Relaxed point defects in LaYAl4 (F-43m)

Each is one defect in a periodic cell, named by the atoms that it adds and removes. Nearby atoms may have rearranged, and its site needn't be the most stable one. Unless it was free, the lattice is the bulk crystal's, which may come from another functional.

One La vacancy (Al32La7Y8), relaxed in r2SCAN:
47
Lattice="-8.0041 0 8.0041 0 -8.0041 8.0041 16.0082 16.0082 -16.0082" pbc="T T T"
Y 14.119 14.119 -14.119
Al 11.01 11.01 -11.01
Al 13.003 13.003 -11.01
Y 14.119 9.893 -9.893
Y 9.893 14.119 -9.893
Al 11.035 9.01 -9.01
Al 9.01 11.035 -9.01
La 8.004 8.004 -8.004
Al 11.035 6.999 -6.999
Al 13.001 9.021 -6.987
Al 6.999 11.035 -6.999
Al 9.021 13.001 -6.987
Y 6.009 6.009 -6.009
Y 9.999 9.999 -6.009
Al 11.01 4.999 -4.999
Al 9.01 6.999 -4.974
Al 6.999 9.01 -4.974
Al 4.999 11.01 -4.999
La 8.002 4.002 -4.002
La 4.002 8.002 -4.002
Al 3.008 3.008 -3.008
Al 4.996 4.996 -3.008
Al 6.987 6.987 -3.007
Al 9.021 9.021 -3.007
Y 6.009 1.995 -1.995
Y 1.995 6.009 -1.995
Al 3.007 1.017 -1.017
Al 1.017 3.007 -1.017
Al 6.987 4.997 -1.017
Al 4.997 6.987 -1.017
La 4.002 4.002 -0.002
Al 3.007 -1.017 1.017
Al 4.974 1.006 1.006
Al -1.017 3.007 1.017
Al 1.006 4.974 1.006
Y 1.889 1.889 1.889
Al 3.008 -3.008 3.008
Al 1.017 -1.017 3.007
Al -1.017 1.017 3.007
Al -3.008 3.008 3.008
La 0.002 -4.002 4.002
La -4.002 0.002 4.002
Al -1.006 -1.006 4.974
Al 1.006 1.006 4.974
Al -1.006 -3.031 6.999
Al -3.031 -1.006 6.999
La -4.002 -4.002 8.006

One Y vacancy (Al32La8Y7), relaxed in r2SCAN:
47
Lattice="-8.0041 0 8.0041 0 -8.0041 8.0041 16.0082 16.0082 -16.0082" pbc="T T T"
Al 13.02 13.02 -10.992
Al 11.045 11.045 -10.941
La 8.007 8.007 -8.001
La 12.003 12.003 -8.001
Al 13.024 8.986 -7.022
Al 8.986 13.024 -7.022
Y 6.003 6.003 -5.995
Y 10.005 10.005 -6.003
Al 11.045 5.068 -4.963
Al 8.986 6.986 -4.984
Al 6.986 8.986 -4.984
Al 5.068 11.045 -4.963
La 12.003 8.007 -4.005
La 8.007 12.003 -4.005
Al 3.02 3.02 -2.984
Al 5.012 5.012 -2.992
Al 6.994 6.994 -2.992
Al 8.986 8.986 -2.984
Y 6.003 2.009 -2.001
Y 2.009 6.003 -2.001
Y 9.997 6.003 -2.001
Y 6.003 9.997 -2.001
Al 8.986 3.02 -1.018
Al 6.994 5.012 -1.01
Al 5.012 6.994 -1.01
Al 3.02 8.986 -1.018
La 0.157 0.157 0.157
La 3.845 3.845 0.157
Al 5.068 0.961 0.961
Al 6.986 3.02 0.982
Al 0.961 5.068 0.961
Al 3.02 6.986 0.982
Y 6.003 6.003 1.993
Al 3.02 -2.984 3.02
Al 0.961 -1.066 3.041
Al -1.066 0.961 3.041
Al -2.984 3.02 3.02
La 3.845 0.157 3.845
La 0.157 3.845 3.845
Al -1.014 -1.014 5.016
Al 0.961 0.961 5.068
Al 0.961 -4.963 6.938
Al -4.963 0.961 6.938
Al -1.014 -2.988 6.99
Al -2.988 -1.014 6.99
Al -1.066 -4.963 8.966
Al -4.963 -1.066 8.966

One Al vacancy (Al31La8Y8), relaxed in r2SCAN:
47
Lattice="-8.0041 0 8.0041 0 -8.0041 8.0041 16.0082 16.0082 -16.0082" pbc="T T T"
La 15.941 12.03 -11.982
La 12.03 15.941 -11.982
Al 11 9.007 -8.994
Al 9.007 11 -8.994
La 12.03 12.03 -8.071
La 8.031 8.031 -7.977
Al 11 7.014 -7.001
Al 12.996 9.012 -6.996
Al 7.014 11 -7.001
Al 9.012 12.996 -6.996
Y 10.013 10.013 -5.996
Al 9.007 7.014 -5.008
Al 7.014 9.007 -5.008
La 8.025 4.018 -3.986
La 4.018 8.025 -3.986
Al 4.996 4.996 -3.008
Al 7.008 7.008 -3.001
Al 9.012 9.012 -3.012
Y 9.92 6.027 -1.977
Y 6.027 9.92 -1.977
Al 3.004 1.003 -0.995
Al 1.003 3.004 -0.995
Al 7.008 5.003 -0.996
Al 5.003 7.008 -0.996
La 0.006 0.006 0.006
La 4.018 4.018 0.021
Al 3.004 -0.995 1.003
Al 5.008 1 1
Al -0.995 3.004 1.003
Al 1 5.008 1
Y 6.027 6.027 1.916
Y 1.971 1.971 1.971
Al 1.003 -0.995 3.004
Al -0.995 1.003 3.004
Al 4.956 2.992 2.992
Al 2.992 4.956 2.992
Al -0.984 -0.984 5.048
Al 1 1 5.008
Al 2.992 2.992 4.956
Y 2.003 -2.005 5.999
Y -2.005 2.003 5.999
Al -0.984 -2.956 7.02
Al -2.956 -0.984 7.02
Y -2.005 -2.005 10.007
Al -3.019 -5.012 10.996
Al -5.012 -3.019 10.996
Al -5.012 -5.012 12.99
